Relaxed crystal structures

CuPdO2 (Pmna), relaxed in r2SCAN:
{"group": "Pmna", "cell": {"a": 5.247, "b": 4.184, "c": 4.214}, "sites": [["Cu", "2a", 0, 0, 0], ["Pd", "2c", 0.5, 0.5, 0], ["O", "4g", 0.25, 0.2333, 0.25]]}

CuPdO2 (Pmmm), relaxed in r2SCAN:
{"group": "Pmmm", "cell": {"a": 3.022, "b": 2.947, "c": 5.241}, "sites": [["Pd", "1a", 0, 0, 0], ["Cu", "1h", 0.5, 0.5, 0.5], ["O", "2s", 0.5, 0, 0.2601]]}

Cu2CoO3 (Pmmn), relaxed in r2SCAN:
{"group": "Pmmn", "origin": 2, "cell": {"a": 3.922, "b": 9.535, "c": 3.227}, "sites": [["Cu", "4e", 0.25, 0.5841, 0.1807], ["Co", "2a", 0.25, 0.25, 0.3342], ["O", "2b", 0.25, 0.75, 0.5162], ["O", "4e", 0.25, 0.0943, 0.8881]]}

Cu2CoO3 (Pmmn), relaxed in r2SCAN+U:
{"group": "Pmmn", "origin": 2, "cell": {"a": 3.962, "b": 9.498, "c": 3.219}, "sites": [["Cu", "4e", 0.25, 0.5843, 0.1835], ["Co", "2a", 0.25, 0.25, 0.3335], ["O", "2b", 0.25, 0.75, 0.5268], ["O", "4e", 0.25, 0.0919, 0.8754]]}
